Relaxed structures from a DFT study of these cases:
- tetrakis(dimethylamido)hafnium adsorbed on a full inhibitor layer of butylamine (bound by BuNH2 → C4H10N* + ½ H2; 2.5 per nm²) on bare Ru(0001)
- the reaction [C4H9N]H* + Hf(NMe2)4 → [C4H9N]Hf(NMe2)3* + HNMe2 (Hf(NMe2)4 = tetrakis(dimethylamido)hafnium) at a full inhibitor layer of butylamine (bound by BuNH2 → C4H10N* + ½ H2; 2.5 per nm²) on bare Ru(0001)
- the reaction Hf(NMe2)4 → C8H23HfN4* + H* (by C-H scission; Hf(NMe2)4 = tetrakis(dimethylamido)hafnium) at a full inhibitor layer of butylamine (bound by BuNH2 → C4H10N* + ½ H2; 2.5 per nm²) on bare Ru(0001)
- the reaction Hf(NMe2)4 → Hf(NMe2)3* + NMe2* (Hf(NMe2)4 = tetrakis(dimethylamido)hafnium) at a full inhibitor layer of butylamine (bound by BuNH2 → C4H10N* + ½ H2; 2.5 per nm²) on bare Ru(0001)
- tetrakis(dimethylamido)hafnium adsorbed on a full inhibitor layer of butylamine (bound by BuNH2 → C4H10N* + ½ H2; 2.5 per nm²), less one molecule per cell, on bare Ru(0001)
- the reaction Hf(NMe2)4 → C8H23HfN4* + H* (by C-H scission; Hf(NMe2)4 = tetrakis(dimethylamido)hafnium) at a full inhibitor layer of butylamine (bound by BuNH2 → C4H10N* + ½ H2; 2.5 per nm²), less one molecule per cell, on bare Ru(0001)

They can include metastable forms and reference structures, such as a clean host or a free molecule. Learned potentials proposed many of the starting structures, and made any amorphous part.

A slab (C16H40N4Ru100), relaxed in r2SCAN+rVV10 with the first 50 atoms held:
160
Lattice="13.485 0 0 -6.7425 11.6784 0 0 0 25" pbc="T T F"
Ru 0 1.557 6
Ru 2.697 1.557 6
Ru 5.394 1.557 6
Ru 8.091 1.557 6
Ru 10.788 1.557 6
Ru -1.349 3.893 6
Ru 1.348 3.893 6
Ru 4.045 3.893 6
Ru 6.742 3.893 6
Ru 9.439 3.893 6
Ru -2.697 6.229 6
Ru 0 6.229 6
Ru 2.697 6.229 6
Ru 5.394 6.229 6
Ru 8.091 6.229 6
Ru -4.046 8.564 6
Ru -1.349 8.564 6
Ru 1.348 8.564 6
Ru 4.045 8.564 6
Ru 6.742 8.564 6
Ru -5.394 10.9 6
Ru -2.697 10.9 6
Ru 0 10.9 6
Ru 2.697 10.9 6
Ru 5.394 10.9 6
Ru 1.348 0.779 8.126
Ru 4.045 0.779 8.126
Ru 6.742 0.779 8.126
Ru 9.439 0.779 8.126
Ru 12.136 0.779 8.126
Ru 0 3.114 8.126
Ru 2.697 3.114 8.126
Ru 5.394 3.114 8.126
Ru 8.091 3.114 8.126
Ru 10.788 3.114 8.126
Ru -1.349 5.45 8.126
Ru 1.348 5.45 8.126
Ru 4.045 5.45 8.126
Ru 6.742 5.45 8.126
Ru 9.439 5.45 8.126
Ru -2.697 7.786 8.126
Ru 0 7.786 8.126
Ru 2.697 7.786 8.126
Ru 5.394 7.786 8.126
Ru 8.091 7.786 8.126
Ru -4.046 10.121 8.126
Ru -1.349 10.121 8.126
Ru 1.348 10.121 8.126
Ru 4.045 10.121 8.126
Ru 6.742 10.121 8.126
Ru 10.79 1.553 10.242
Ru -1.347 3.891 10.237
Ru 6.747 3.902 10.232
Ru 5.396 6.23 10.243
Ru 8.087 6.221 10.248
Ru -4.049 8.565 10.247
Ru 1.356 8.559 10.244
Ru -5.392 10.901 10.248
Ru -2.7 10.902 10.22
Ru 5.394 10.91 10.249
Ru -0.005 1.555 10.253
Ru 2.702 1.555 10.257
Ru 5.391 1.551 10.258
Ru 8.091 1.557 10.267
Ru 1.345 3.884 10.252
Ru 4.044 3.897 10.253
Ru 9.437 3.894 10.254
Ru -2.688 6.225 10.253
Ru 0.005 6.22 10.256
Ru 2.694 6.24 10.255
Ru -1.358 8.574 10.253
Ru 4.041 8.565 10.251
Ru 6.746 8.557 10.262
Ru -0.014 10.902 10.257
Ru 2.697 10.896 10.259
Ru 1.355 0.778 12.339
Ru 4.041 0.781 12.294
Ru 6.737 0.798 12.343
Ru 9.464 0.792 12.296
Ru -0.024 3.136 12.293
Ru 2.733 3.094 12.284
Ru 5.361 3.126 12.283
Ru 8.112 3.108 12.284
Ru 10.805 3.115 12.286
Ru -1.337 5.435 12.295
Ru 4.062 5.424 12.282
Ru 9.467 5.459 12.339
Ru -2.696 7.801 12.279
Ru -0.037 7.751 12.27
Ru 5.407 7.798 12.287
Ru 8.092 7.814 12.294
Ru -4.027 10.102 12.292
Ru 1.331 10.126 12.31
Ru 4.062 10.114 12.293
Ru 6.755 10.086 12.281
Ru 12.131 0.778 12.369
Ru 1.37 5.428 12.357
Ru 6.755 5.438 12.382
Ru 2.723 7.788 12.368
Ru -1.317 10.1 12.372
C -0.406 9.982 14.333
H 0.739 9.963 14.255
C 12.215 0.621 14.533
N 1.195 0.74 14.516
N 6.794 0.709 14.525
C 6.95 5.363 14.544
N 1.583 5.503 14.54
N 9.398 5.597 14.516
C 2.644 7.718 14.533
H 7.746 3.334 14.626
H -0.507 7.833 14.623
H 5.477 8.024 14.614
H 10.073 0.718 14.658
H 8.076 7.205 14.691
H 1.615 8.048 14.704
H 7.784 0.651 14.754
H -0.061 2.38 14.836
H 5.996 3.481 14.784
H 1.652 4.533 14.835
H 3.637 5.784 14.763
H -3.284 6.151 14.803
H -2.86 8.631 14.81
H 3.526 9.66 14.828
H 5.566 11.223 14.759
H -5.462 11.437 14.776
H 2.024 1.216 14.864
H 6.453 1.591 14.891
H 9.547 4.654 14.869
H 0.701 5.863 14.895
H 6.048 5.86 14.91
C 8.137 6.162 15.043
C -0.041 1.309 15.095
H 10.874 2.215 15.092
C 6.946 3.943 15.104
C 2.711 6.301 15.067
C -0.672 11.256 15.125
H -1.738 11.501 15.104
C 10.943 1.123 15.211
C -0.729 8.754 15.193
C 3.526 8.68 15.333
C 4.957 8.23 15.567
C -2.173 8.667 15.667
H 8.185 6.204 16.144
H -0.063 8.738 16.072
H 5.541 9.003 16.074
H 0.014 1.232 16.194
H 2.687 6.284 16.174
H 5.005 7.321 16.171
H -0.367 11.138 16.181
H -2.326 7.776 16.284
H 3.061 8.858 16.318
H -2.456 9.534 16.269
C 7.083 3.816 16.626
C 10.788 0.735 16.684
H 4.096 11.328 16.801
H 6.93 2.785 16.955
H 8.072 4.121 16.976
H 9.826 1.071 17.081
H 6.345 4.442 17.133
H 11.569 1.175 17.309

A slab (C16H40N4Ru100), relaxed in r2SCAN+rVV10 with the first 50 atoms held:
160
Lattice="13.485 0 0 -6.7425 11.6784 0 0 0 25" pbc="T T F"
Ru 0 1.557 6
Ru 2.697 1.557 6
Ru 5.394 1.557 6
Ru 8.091 1.557 6
Ru 10.788 1.557 6
Ru -1.349 3.893 6
Ru 1.348 3.893 6
Ru 4.045 3.893 6
Ru 6.742 3.893 6
Ru 9.439 3.893 6
Ru -2.697 6.229 6
Ru 0 6.229 6
Ru 2.697 6.229 6
Ru 5.394 6.229 6
Ru 8.091 6.229 6
Ru -4.046 8.564 6
Ru -1.349 8.564 6
Ru 1.348 8.564 6
Ru 4.045 8.564 6
Ru 6.742 8.564 6
Ru -5.394 10.9 6
Ru -2.697 10.9 6
Ru 0 10.9 6
Ru 2.697 10.9 6
Ru 5.394 10.9 6
Ru 1.348 0.779 8.126
Ru 4.045 0.779 8.126
Ru 6.742 0.779 8.126
Ru 9.439 0.779 8.126
Ru 12.136 0.779 8.126
Ru 0 3.114 8.126
Ru 2.697 3.114 8.126
Ru 5.394 3.114 8.126
Ru 8.091 3.114 8.126
Ru 10.788 3.114 8.126
Ru -1.349 5.45 8.126
Ru 1.348 5.45 8.126
Ru 4.045 5.45 8.126
Ru 6.742 5.45 8.126
Ru 9.439 5.45 8.126
Ru -2.697 7.786 8.126
Ru 0 7.786 8.126
Ru 2.697 7.786 8.126
Ru 5.394 7.786 8.126
Ru 8.091 7.786 8.126
Ru -4.046 10.121 8.126
Ru -1.349 10.121 8.126
Ru 1.348 10.121 8.126
Ru 4.045 10.121 8.126
Ru 6.742 10.121 8.126
Ru 10.789 1.554 10.243
Ru -1.346 3.893 10.237
Ru 6.746 3.899 10.235
Ru 5.393 6.231 10.244
Ru 8.088 6.22 10.249
Ru -4.049 8.564 10.247
Ru 1.358 8.559 10.235
Ru 4.045 8.564 10.247
Ru -5.392 10.902 10.25
Ru -2.698 10.899 10.228
Ru 2.698 10.904 10.241
Ru 5.392 10.916 10.25
Ru -0.007 1.554 10.255
Ru 2.702 1.557 10.26
Ru 5.397 1.553 10.257
Ru 8.092 1.56 10.265
Ru 1.343 3.884 10.252
Ru 4.043 3.896 10.253
Ru 9.434 3.897 10.26
Ru -2.693 6.225 10.262
Ru 0.002 6.224 10.255
Ru 2.696 6.236 10.255
Ru -1.35 8.57 10.251
Ru 6.745 8.558 10.263
Ru -0.009 10.9 10.255
Ru 1.352 0.781 12.341
Ru 4.038 0.794 12.292
Ru 9.448 0.779 12.294
Ru -0.018 3.136 12.293
Ru 2.723 3.105 12.286
Ru 5.361 3.126 12.288
Ru 8.102 3.099 12.287
Ru 10.803 3.112 12.291
Ru -1.336 5.445 12.294
Ru 4.059 5.422 12.285
Ru 9.454 5.457 12.349
Ru -2.676 7.79 12.291
Ru -0.017 7.779 12.273
Ru 5.4 7.799 12.288
Ru 8.083 7.812 12.294
Ru -4.056 10.103 12.284
Ru 1.377 10.12 12.27
Ru 4.04 10.12 12.289
Ru 6.749 10.085 12.282
Ru 6.744 0.761 12.351
Ru 12.122 0.781 12.382
Ru 1.356 5.436 12.351
Ru 6.745 5.438 12.378
Ru 2.701 7.8 12.373
Ru -1.358 10.116 12.357
N 6.692 0.578 14.527
C 12.257 0.576 14.546
N 1.228 0.723 14.522
C 6.902 5.376 14.543
N 1.454 5.538 14.533
N 9.357 5.592 14.528
C 2.471 7.774 14.537
C -1.222 10.085 14.516
H -2.422 8.304 14.619
H 10.843 2.98 14.65
H 7.703 3.359 14.697
H 8.04 7.209 14.689
H 1.427 8.113 14.673
H 5.296 8.074 14.655
H -0.252 9.608 14.748
H 5.674 11.171 14.685
H 7.571 0.125 14.775
H 4.641 0.354 14.835
H 10.122 0.529 14.831
H 5.949 3.477 14.759
H 0.543 5.893 14.819
H -3.325 6.14 14.825
H 3.356 9.716 14.844
H -5.414 11.42 14.774
H 2.053 1.211 14.862
H 6.722 1.513 14.922
H -0.023 2.346 14.881
H 1.52 4.577 14.856
H 9.493 4.653 14.895
H 3.482 5.875 14.85
H 6.002 5.893 14.892
C 8.094 6.167 15.044
C -0.007 1.271 15.115
C 6.871 3.962 15.122
C 2.532 6.37 15.102
H -3.281 9.755 15.077
C -1.179 11.487 15.092
C -2.31 9.249 15.185
C 3.342 8.738 15.349
C 11.004 0.936 15.353
C 10.794 2.422 15.602
C 4.769 8.281 15.603
H 9.818 2.61 16.058
H 8.138 6.212 16.146
H 5.347 9.053 16.118
H 0.036 1.17 16.216
H 2.45 6.376 16.206
H 4.808 7.371 16.207
H -1.09 11.483 16.192
H 11.037 0.423 16.329
H 11.561 2.845 16.257
H 2.864 8.917 16.328
C -2.052 8.888 16.649
C 6.913 3.868 16.651
H -1.095 8.369 16.752
H 6.775 2.838 16.994
H -2.836 8.231 17.037
H 7.863 4.22 17.06
H 6.118 4.475 17.092
H -2.02 9.77 17.29

A slab (C24H64HfN8Ru100), relaxed in r2SCAN+rVV10 with the first 50 atoms held:
197
Lattice="13.485 0 0 -6.7425 11.6784 0 0 0 30" pbc="T T F"
Ru 0 1.557 6
Ru 2.697 1.557 6
Ru 5.394 1.557 6
Ru 8.091 1.557 6
Ru 10.788 1.557 6
Ru -1.349 3.893 6
Ru 1.348 3.893 6
Ru 4.045 3.893 6
Ru 6.742 3.893 6
Ru 9.439 3.893 6
Ru -2.697 6.229 6
Ru 0 6.229 6
Ru 2.697 6.229 6
Ru 5.394 6.229 6
Ru 8.091 6.229 6
Ru -4.046 8.564 6
Ru -1.349 8.564 6
Ru 1.348 8.564 6
Ru 4.045 8.564 6
Ru 6.742 8.564 6
Ru -5.394 10.9 6
Ru -2.697 10.9 6
Ru 0 10.9 6
Ru 2.697 10.9 6
Ru 5.394 10.9 6
Ru 1.348 0.779 8.126
Ru 4.045 0.779 8.126
Ru 6.742 0.779 8.126
Ru 9.439 0.779 8.126
Ru 12.136 0.779 8.126
Ru 0 3.114 8.126
Ru 2.697 3.114 8.126
Ru 5.394 3.114 8.126
Ru 8.091 3.114 8.126
Ru 10.788 3.114 8.126
Ru -1.349 5.45 8.126
Ru 1.348 5.45 8.126
Ru 4.045 5.45 8.126
Ru 6.742 5.45 8.126
Ru 9.439 5.45 8.126
Ru -2.697 7.786 8.126
Ru 0 7.786 8.126
Ru 2.697 7.786 8.126
Ru 5.394 7.786 8.126
Ru 8.091 7.786 8.126
Ru -4.046 10.121 8.126
Ru -1.349 10.121 8.126
Ru 1.348 10.121 8.126
Ru 4.045 10.121 8.126
Ru 6.742 10.121 8.126
Ru 10.787 1.556 10.241
Ru -1.346 3.894 10.243
Ru 6.747 3.898 10.233
Ru 5.394 6.231 10.245
Ru 8.089 6.222 10.247
Ru -4.048 8.559 10.244
Ru -1.347 8.569 10.246
Ru 1.352 8.56 10.234
Ru -5.399 10.907 10.245
Ru -2.692 10.901 10.234
Ru 2.695 10.905 10.237
Ru 5.394 10.911 10.242
Ru -0.006 1.557 10.251
Ru 2.7 1.556 10.255
Ru 5.396 1.551 10.258
Ru 8.09 1.56 10.266
Ru 1.341 3.897 10.265
Ru 4.045 3.899 10.256
Ru 9.433 3.898 10.258
Ru -2.691 6.227 10.261
Ru 0.014 6.223 10.273
Ru 2.682 6.233 10.263
Ru 4.039 8.562 10.252
Ru 6.747 8.561 10.256
Ru -0.008 10.899 10.254
Ru 1.335 0.791 12.339
Ru 4.045 0.804 12.287
Ru 9.446 0.777 12.29
Ru -0.019 3.137 12.296
Ru 2.728 3.098 12.28
Ru 5.372 3.115 12.284
Ru 8.1 3.103 12.287
Ru 10.794 3.118 12.287
Ru -1.33 5.449 12.3
Ru 4.06 5.424 12.283
Ru 9.459 5.464 12.349
Ru -2.674 7.793 12.281
Ru -0.009 7.782 12.284
Ru 5.415 7.809 12.281
Ru 8.085 7.81 12.287
Ru -4.058 10.104 12.279
Ru 1.381 10.108 12.272
Ru 4.032 10.124 12.284
Ru 6.744 10.091 12.272
Ru 6.75 0.756 12.351
Ru 12.102 0.787 12.364
Ru 1.346 5.426 12.435
Ru 6.751 5.437 12.375
Ru 2.726 7.792 12.369
Ru -1.367 10.113 12.367
H -3.98 10.584 14.406
N 6.762 0.531 14.53
C 12.16 0.699 14.527
N 1.111 0.802 14.501
H 2.291 4.338 14.475
C 6.927 5.375 14.537
H 3.97 5.739 14.48
N 9.364 5.654 14.522
C 2.79 7.592 14.518
H 5.559 8.315 14.547
C -1.295 10.117 14.54
H 10.787 3.126 14.614
H 8.011 7.245 14.636
H 1.719 7.816 14.647
H 7.615 0.013 14.741
H -0.098 2.49 14.741
H 7.818 3.391 14.656
H -2.632 8.438 14.709
H -0.353 9.575 14.741
H 5.591 11.304 14.71
H 4.718 0.447 14.848
H 10.019 0.699 14.814
H 6.065 3.438 14.771
N 1.913 5.24 14.796
H -3.34 6.241 14.796
H -5.622 11.507 14.793
H 1.945 1.233 14.886
H 6.868 1.456 14.936
H 9.528 4.736 14.928
H 6.013 5.847 14.906
H 3.391 9.616 14.933
C -0.104 1.428 15.045
C 3.05 6.161 14.964
C 8.09 6.213 15.021
H 3.411 2.776 15.119
C 6.975 3.96 15.109
H -1.388 6.934 15.07
C -1.148 11.515 15.104
C 10.915 1.084 15.33
C -2.424 9.37 15.259
C 3.554 8.616 15.362
C -3.721 10.136 15.385
H -0.96 5.276 15.478
C 5.046 8.374 15.525
C 10.755 2.576 15.574
H 0.764 6.994 15.668
H -4.55 9.494 15.69
C -1.083 6.281 15.892
H 3.379 6.196 16.042
H -0.059 1.408 16.145
H 9.802 2.796 16.063
H 8.13 6.294 16.122
H 5.261 7.451 16.065
H 5.521 9.197 16.068
H -3.64 10.964 16.096
C 3.643 2.514 16.16
H 4.74 2.472 16.236
H 11.561 2.98 16.193
H -1.069 11.508 16.21
H 10.938 0.576 16.309
H 3.298 1.48 16.348
H -2.118 9.066 16.271
H 3.112 8.644 16.375
N 0.195 6.732 16.475
C 7.072 3.865 16.635
H -1.855 6.262 16.662
H -0.231 8.807 16.737
H 7.026 2.828 16.981
H 8.005 4.289 17.017
Hf 1.679 4.951 17.024
N 3.079 3.434 17.107
H 6.245 4.408 17.102
C 0.089 7.937 17.315
H 4.525 6.057 17.749
H 1.064 8.137 17.754
H 1.062 2.045 17.951
N 0.165 3.948 18.007
H -0.629 7.768 18.119
H -0.695 2.022 18.2
H -1.93 4.144 18.294
C 0.235 2.562 18.437
C 3.549 3.077 18.439
H 4.644 3.151 18.509
H -1.007 5.641 18.482
N 2.553 6.112 18.483
C 3.954 6.459 18.588
H 4.114 7.548 18.614
H 3.28 2.038 18.69
C -0.977 4.566 18.651
H 3.113 3.726 19.2
H 0.376 2.488 19.527
H 4.395 6.045 19.509
H -0.948 4.409 19.741
H 0.802 6.223 19.652
C 1.863 6.467 19.705
H 1.945 7.544 19.926
H 2.281 5.934 20.575

A slab (C22H57HfN7Ru100), relaxed in r2SCAN+rVV10 with the first 50 atoms held:
187
Lattice="13.485 0 0 -6.7425 11.6784 0 0 0 30" pbc="T T F"
Ru 0 1.557 6
Ru 2.697 1.557 6
Ru 5.394 1.557 6
Ru 8.091 1.557 6
Ru 10.788 1.557 6
Ru -1.349 3.893 6
Ru 1.348 3.893 6
Ru 4.045 3.893 6
Ru 6.742 3.893 6
Ru 9.439 3.893 6
Ru -2.697 6.229 6
Ru 0 6.229 6
Ru 2.697 6.229 6
Ru 5.394 6.229 6
Ru 8.091 6.229 6
Ru -4.046 8.564 6
Ru -1.349 8.564 6
Ru 1.348 8.564 6
Ru 4.045 8.564 6
Ru 6.742 8.564 6
Ru -5.394 10.9 6
Ru -2.697 10.9 6
Ru 0 10.9 6
Ru 2.697 10.9 6
Ru 5.394 10.9 6
Ru 1.348 0.779 8.126
Ru 4.045 0.779 8.126
Ru 6.742 0.779 8.126
Ru 9.439 0.779 8.126
Ru 12.136 0.779 8.126
Ru 0 3.114 8.126
Ru 2.697 3.114 8.126
Ru 5.394 3.114 8.126
Ru 8.091 3.114 8.126
Ru 10.788 3.114 8.126
Ru -1.349 5.45 8.126
Ru 1.348 5.45 8.126
Ru 4.045 5.45 8.126
Ru 6.742 5.45 8.126
Ru 9.439 5.45 8.126
Ru -2.697 7.786 8.126
Ru 0 7.786 8.126
Ru 2.697 7.786 8.126
Ru 5.394 7.786 8.126
Ru 8.091 7.786 8.126
Ru -4.046 10.121 8.126
Ru -1.349 10.121 8.126
Ru 1.348 10.121 8.126
Ru 4.045 10.121 8.126
Ru 6.742 10.121 8.126
Ru 10.789 1.555 10.241
Ru -1.346 3.891 10.242
Ru 6.747 3.897 10.231
Ru 5.396 6.232 10.243
Ru 8.086 6.22 10.245
Ru -4.045 8.559 10.248
Ru 1.35 8.561 10.234
Ru 4.042 8.564 10.247
Ru -5.395 10.904 10.247
Ru -2.695 10.9 10.231
Ru 2.694 10.904 10.241
Ru 5.394 10.916 10.249
Ru -0.004 1.557 10.257
Ru 2.702 1.556 10.256
Ru 5.395 1.552 10.259
Ru 8.092 1.559 10.263
Ru 1.339 3.894 10.26
Ru 4.045 3.898 10.253
Ru 9.436 3.896 10.256
Ru -2.69 6.224 10.257
Ru 0.004 6.224 10.265
Ru 2.681 6.237 10.253
Ru -1.351 8.572 10.251
Ru 6.747 8.562 10.259
Ru -0.014 10.9 10.258
Ru 1.356 0.78 12.342
Ru 4.045 0.798 12.292
Ru 6.752 0.771 12.349
Ru 9.451 0.779 12.289
Ru -0.016 3.133 12.301
Ru 2.726 3.09 12.281
Ru 5.367 3.116 12.285
Ru 8.104 3.103 12.284
Ru 10.799 3.11 12.295
Ru -1.336 5.444 12.303
Ru 4.051 5.433 12.275
Ru 9.45 5.464 12.339
Ru -2.67 7.788 12.284
Ru -0.017 7.775 12.281
Ru 5.414 7.808 12.278
Ru 8.086 7.808 12.288
Ru -4.042 10.093 12.289
Ru 1.377 10.119 12.274
Ru 4.041 10.118 12.285
Ru 6.747 10.088 12.277
Ru 12.125 0.779 12.377
Ru 1.341 5.434 12.396
Ru 6.742 5.435 12.372
Ru 2.709 7.803 12.354
Ru -1.357 10.115 12.38
H 3.929 5.771 14.31
H 2.176 4.369 14.396
C 12.267 0.528 14.532
N 6.773 0.632 14.528
N 1.226 0.693 14.517
C 6.875 5.403 14.539
N 9.315 5.665 14.496
C 2.719 7.624 14.509
C -1.07 10.112 14.536
N 1.845 5.332 14.605
H 7.975 7.264 14.626
H 5.516 8.207 14.626
H -0.039 9.72 14.646
H 5.716 11.124 14.647
H 10.748 2.876 14.666
H 7.717 3.406 14.716
H 1.65 7.765 14.737
H -3.897 9.857 14.659
H 7.673 0.216 14.76
H 10.136 0.411 14.82
H 5.963 3.493 14.821
H -3.381 6.239 14.776
C 3.026 6.183 14.85
H 3.411 9.636 14.831
H -5.424 11.389 14.769
H 4.749 0.365 14.907
H 2.05 1.169 14.872
H 6.775 1.576 14.9
H -0.031 2.315 14.888
H 9.47 4.739 14.885
H 5.971 5.905 14.894
H -2.009 8.21 14.88
C 8.052 6.231 15.007
C -0.008 1.237 15.112
C 6.885 4.001 15.15
C -1.056 11.511 15.122
C 11.006 0.835 15.345
C 3.499 8.658 15.328
C -1.965 9.193 15.372
H -1.308 5.845 15.474
C 10.771 2.311 15.615
H 3.275 2.882 15.607
C 4.967 8.353 15.573
C -3.378 9.697 15.62
H 3.382 6.086 15.911
H 9.818 2.479 16.128
H 8.109 6.312 16.108
H 5.461 9.182 16.089
H 0.035 1.133 16.215
H 11.572 2.741 16.22
H 5.109 7.454 16.179
H -3.971 8.971 16.182
H -3.386 10.64 16.175
H -0.934 11.483 16.223
H 11.057 0.31 16.315
H -2.515 4.868 16.323
H 3.006 8.781 16.305
H -1.487 9.02 16.352
C -1.658 5.535 16.47
C 3.298 2.691 16.687
C 6.977 3.943 16.678
Hf 1.317 5.113 16.669
H 2.978 1.65 16.859
H 4.35 2.756 17.001
H 6.87 2.918 17.048
H 7.934 4.319 17.049
H -2.028 6.43 17.002
H 6.186 4.547 17.134
N -0.615 4.852 17.198
N 2.469 3.627 17.419
N 1.769 6.686 17.89
H -0.168 7.502 17.877
H 1.127 8.7 18.016
H 3.779 6.139 18.192
H -1.924 3.632 18.323
C 0.814 7.687 18.317
H 3.483 7.885 18.258
C -1.091 4.336 18.463
C 3.061 6.9 18.509
C 2.567 3.417 18.851
H -0.295 3.804 18.989
H 2.173 2.434 19.147
H -1.451 5.144 19.117
H 3.613 3.469 19.187
H 2.009 4.185 19.395
H 0.696 7.698 19.412
H 2.99 6.85 19.607

A slab (C20H54HfN7Ru100), relaxed in r2SCAN+rVV10 with the first 50 atoms held:
182
Lattice="13.485 0 0 -6.7425 11.6784 0 0 0 27.5" pbc="T T F"
Ru 0 1.557 6
Ru 2.697 1.557 6
Ru 5.394 1.557 6
Ru 8.091 1.557 6
Ru 10.788 1.557 6
Ru -1.349 3.893 6
Ru 1.348 3.893 6
Ru 4.045 3.893 6
Ru 6.742 3.893 6
Ru 9.439 3.893 6
Ru -2.697 6.229 6
Ru 0 6.229 6
Ru 2.697 6.229 6
Ru 5.394 6.229 6
Ru 8.091 6.229 6
Ru -4.046 8.564 6
Ru -1.349 8.564 6
Ru 1.348 8.564 6
Ru 4.045 8.564 6
Ru 6.742 8.564 6
Ru -5.394 10.9 6
Ru -2.697 10.9 6
Ru 0 10.9 6
Ru 2.697 10.9 6
Ru 5.394 10.9 6
Ru 1.348 0.779 8.126
Ru 4.045 0.779 8.126
Ru 6.742 0.779 8.126
Ru 9.439 0.779 8.126
Ru 12.136 0.779 8.126
Ru 0 3.114 8.126
Ru 2.697 3.114 8.126
Ru 5.394 3.114 8.126
Ru 8.091 3.114 8.126
Ru 10.788 3.114 8.126
Ru -1.349 5.45 8.126
Ru 1.348 5.45 8.126
Ru 4.045 5.45 8.126
Ru 6.742 5.45 8.126
Ru 9.439 5.45 8.126
Ru -2.697 7.786 8.126
Ru 0 7.786 8.126
Ru 2.697 7.786 8.126
Ru 5.394 7.786 8.126
Ru 8.091 7.786 8.126
Ru -4.046 10.121 8.126
Ru -1.349 10.121 8.126
Ru 1.348 10.121 8.126
Ru 4.045 10.121 8.126
Ru 6.742 10.121 8.126
Ru 10.791 1.557 10.238
Ru -1.35 3.885 10.239
Ru 1.356 3.902 10.248
Ru 6.74 3.902 10.234
Ru 0.017 6.241 10.249
Ru 5.383 6.227 10.238
Ru 8.084 6.217 10.248
Ru -4.043 8.557 10.241
Ru -1.344 8.568 10.239
Ru -2.689 10.904 10.232
Ru 2.699 10.905 10.231
Ru 5.395 10.919 10.247
Ru 5.398 1.549 10.253
Ru -0.001 1.551 10.263
Ru 2.699 1.553 10.264
Ru 8.092 1.559 10.264
Ru 4.038 3.903 10.259
Ru 9.435 3.897 10.257
Ru -2.7 6.227 10.256
Ru 2.697 6.231 10.284
Ru 1.353 8.54 10.253
Ru 4.036 8.554 10.257
Ru 6.743 8.556 10.253
Ru -5.393 10.908 10.251
Ru -0.004 10.899 10.255
Ru 4.039 0.806 12.291
Ru 6.746 0.757 12.341
Ru 9.454 0.779 12.282
Ru -0.016 3.105 12.27
Ru 2.733 3.116 12.294
Ru 5.355 3.133 12.279
Ru 8.102 3.107 12.291
Ru 10.788 3.095 12.282
Ru 4.052 5.412 12.329
Ru -1.356 5.453 12.269
Ru 9.45 5.474 12.341
Ru -2.673 7.807 12.264
Ru 0.007 7.801 12.286
Ru 5.418 7.782 12.278
Ru 8.083 7.81 12.281
Ru -4.049 10.089 12.275
Ru 1.367 10.11 12.268
Ru 4.049 10.134 12.258
Ru 6.751 10.072 12.268
Ru 1.337 0.757 12.355
Ru 12.124 0.773 12.393
Ru 1.28 5.412 12.444
Ru 6.743 5.428 12.387
Ru -1.372 10.123 12.381
Ru 2.755 7.83 12.508
H -1.402 5.218 14.326
H -0.093 3.18 14.408
H 8.043 3.321 14.428
N 1.165 0.361 14.541
C 12.125 0.374 14.545
N 6.69 0.576 14.509
N 0.714 5.135 14.527
C 7.018 5.26 14.541
N 9.422 5.704 14.524
H -5.417 11.031 14.525
H 5.246 10.958 14.547
H 5.118 8.838 14.607
C -1.456 10.235 14.552
H 11.056 2.995 14.673
H 1.661 3.259 14.75
H 6.302 3.277 14.748
H 7.969 7.196 14.707
N 3.072 8.221 14.68
H -3.599 9.962 14.685
H 7.492 0.002 14.762
H 4.617 0.611 14.754
H 10.013 0.714 14.777
H -3.327 6.356 14.782
H -0.6 6.782 14.751
H 1.479 9.578 14.774
H 3.083 10.324 14.785
H 6.852 1.493 14.91
C 0.708 3.75 14.948
H 9.671 4.802 14.925
H 6.061 5.6 14.947
C -0.565 5.703 14.907
H -2.669 8.505 14.861
H -0.58 9.659 14.883
H 1.974 0.764 15.01
C 7.219 3.821 15.009
H 4.878 7.153 15.03
H 3.734 3.152 15.058
Hf 2.482 6.2 15.057
C 8.118 6.161 15.053
C -1.28 11.649 15.066
C 4.457 8.157 15.169
C 2.502 9.472 15.153
C -2.682 9.565 15.161
C -0.072 0.641 15.309
C 10.937 0.938 15.337
H -0.023 1.678 15.618
C 10.953 2.432 15.618
H 0.462 3.667 16.02
H -0.794 5.479 15.96
H 10.023 2.736 16.099
C 3.898 3.538 16.071
N 3.771 4.981 16.103
H 0.432 8.438 16.143
H 5.516 0.012 16.167
H 13.435 0.044 16.238
H 8.162 6.195 16.156
H 4.508 8.421 16.235
H 10.842 0.406 16.3
H 11.774 2.732 16.273
H 2.487 9.507 16.252
H 4.899 3.211 16.374
C 7.546 3.603 16.493
H 7.659 2.539 16.727
C -2.838 9.663 16.681
H 3.188 3.046 16.761
H 8.477 4.093 16.787
N 1.49 6.748 16.835
C 0.533 7.813 17.028
H -3.66 9.03 17.027
H -3.056 10.683 17.005
H 6.759 4.001 17.134
H 5.531 5.674 17.083
H -1.928 9.339 17.192
C 4.452 5.552 17.255
H -0.473 7.415 17.251
H 4.044 6.535 17.503
H 2.008 4.957 17.825
H 0.801 8.469 17.874
C 1.375 5.833 17.956
H 4.329 4.92 18.145
H 0.336 5.481 18.084
H 1.652 6.317 18.907
